Relaxed structures: AlP/GaAs0.125P0.625Sb0.25 on GaP(110)

Each layer is strained to the substrate's lattice, and an alloy is one quasirandom cell.

Bulk GaAs0.125P0.625Sb0.25, strained in its (110) plane (2 As, 16 Ga, 10 P and 4 Sb atoms), relaxed in r2SCAN+rVV10:
32
Lattice="7.6863 0 0 0 10.87 0 0 0 8.1296" pbc="T T T"
Ga 7.583 0.148 0.947
Ga 3.84 5.362 0.872
P 1.859 4.107 0.982
P 5.812 4.11 0.986
Ga 7.673 5.509 1.009
Sb 1.881 9.442 0.994
P 5.878 9.434 0.985
Ga 4.019 10.765 1.019
Ga 1.828 2.893 3.044
Ga 5.911 8.245 3.046
Sb 3.861 1.371 3.068
As 7.652 1.389 3.062
Ga 5.841 2.935 3.059
Sb 3.863 6.728 3.057
P 7.638 6.711 3.064
Ga 1.751 8.109 3.152
P 1.864 4.104 5.109
P 5.819 4.101 5.109
Ga 7.662 5.488 5.086
As 1.849 9.447 5.128
P 5.84 9.433 5.105
Ga 3.896 10.685 5.084
Ga 7.63 0.068 5.153
Ga 3.861 5.336 5.213
Ga 1.909 7.975 7.035
Sb 3.857 1.373 7.098
P 7.644 1.396 7.098
Ga 1.764 2.825 7.112
Ga 5.895 2.871 7.101
P 3.882 6.728 7.092
P 7.662 6.712 7.097
Ga 5.804 8.121 7.106

A superlattice of the two layers (32 Al, 4 As, 32 Ga, 52 P and 8 Sb atoms), relaxed in r2SCAN:
128
Lattice="7.6863 0 0 0 10.87 0 0 0 31.7613" pbc="T T T"
P 1.905 4.094 0.918
Al 3.846 5.438 0.942
P 5.791 9.449 0.934
Al 7.685 10.858 0.932
P 5.78 4.098 0.955
Al 7.684 5.456 0.961
P 1.892 9.452 0.991
Al 3.843 10.741 1.125
P 0.001 1.336 2.871
P 3.842 1.342 2.949
Al 1.918 2.708 2.854
Al 5.769 2.702 2.871
P 0 6.761 2.923
P 3.843 6.77 2.894
Al 1.909 8.12 2.923
Al 5.777 8.121 2.89
P 1.925 4.041 4.817
P 5.763 4.041 4.822
Al 0 5.398 4.842
Al 3.845 5.411 4.824
P 1.923 9.495 4.838
P 5.764 9.49 4.825
Al 0 10.858 4.822
Al 3.844 10.86 4.873
P 0 1.336 6.764
P 3.845 1.341 6.797
Al 1.922 2.701 6.771
Al 5.767 2.702 6.768
P 0 6.761 6.772
P 3.845 6.765 6.76
Al 1.92 8.127 6.759
Al 5.768 8.133 6.766
P 1.921 4.052 8.717
P 5.768 4.052 8.707
Al 0.001 5.42 8.716
Al 3.845 5.417 8.701
P 1.92 9.486 8.683
P 5.769 9.481 8.713
Al 3.845 10.844 8.713
Al 0.001 10.852 8.703
P 0.005 1.325 10.65
P 3.842 1.329 10.638
Al 5.767 2.683 10.635
P 3.842 6.778 10.63
Al 1.921 8.144 10.614
Al 1.923 2.699 10.663
P 0.004 6.773 10.656
Al 5.768 8.138 10.662
P 1.927 9.494 12.544
P 1.93 4.05 12.612
P 5.762 4.046 12.557
Al 3.857 5.411 12.553
Al 7.678 5.39 12.576
P 5.762 9.487 12.616
Al 3.85 10.866 12.579
Al 7.683 10.851 12.6
Al 1.915 8.009 14.367
P 3.865 1.395 14.478
P 7.665 1.393 14.503
Al 5.775 2.757 14.532
P 3.88 6.739 14.492
P 7.66 6.726 14.511
Al 1.909 2.718 14.582
Al 5.786 8.14 14.564
Ga 3.995 0.025 16.359
Ga 3.839 5.355 16.404
Ga 7.585 0.166 16.496
P 1.879 4.07 16.537
P 5.799 4.074 16.513
Ga 7.681 5.476 16.518
Sb 1.896 9.48 16.482
P 5.838 9.503 16.516
Sb 3.863 1.378 18.52
P 7.633 6.74 18.546
As 7.648 1.417 18.605
Ga 1.837 2.903 18.606
Ga 5.83 2.955 18.609
Sb 3.864 6.744 18.575
Ga 1.759 8.136 18.646
Ga 5.894 8.283 18.558
Ga 3.895 10.694 20.547
P 1.862 4.14 20.639
P 5.819 4.135 20.642
Ga 7.662 5.527 20.589
P 5.841 9.449 20.623
As 1.847 9.459 20.64
Ga 7.631 0.084 20.676
Ga 3.86 5.367 20.741
Sb 3.853 1.384 22.574
P 7.645 1.417 22.618
Ga 1.764 2.847 22.625
Ga 5.891 2.888 22.623
P 7.661 6.741 22.61
P 3.877 6.76 22.619
Ga 1.905 8.01 22.569
Ga 5.801 8.144 22.623
Ga 3.84 5.387 24.524
Ga 7.583 0.173 24.597
P 1.862 4.13 24.616
P 5.808 4.132 24.635
Ga 7.674 5.524 24.645
P 5.875 9.464 24.62
Sb 1.881 9.464 24.675
Ga 4.018 10.799 24.651
Sb 3.865 1.399 26.714
As 7.643 1.427 26.702
Ga 1.829 2.916 26.667
Ga 5.835 2.979 26.721
Sb 3.868 6.742 26.718
P 7.633 6.727 26.701
Ga 5.911 8.266 26.669
Ga 1.751 8.117 26.837
P 1.858 4.134 28.717
Ga 7.67 5.533 28.74
P 5.848 9.454 28.715
Ga 3.899 10.694 28.724
Ga 7.635 0.097 28.779
P 5.821 4.13 28.786
As 1.847 9.469 28.809
Ga 3.849 5.366 28.891
Ga 1.787 2.827 30.676
Ga 5.892 2.828 30.735
Ga 5.78 8.141 30.705
Sb 3.843 1.336 30.771
P 7.679 1.362 30.756
P 3.85 6.784 30.768
P 7.681 6.772 30.753
Ga 1.909 8.111 30.814
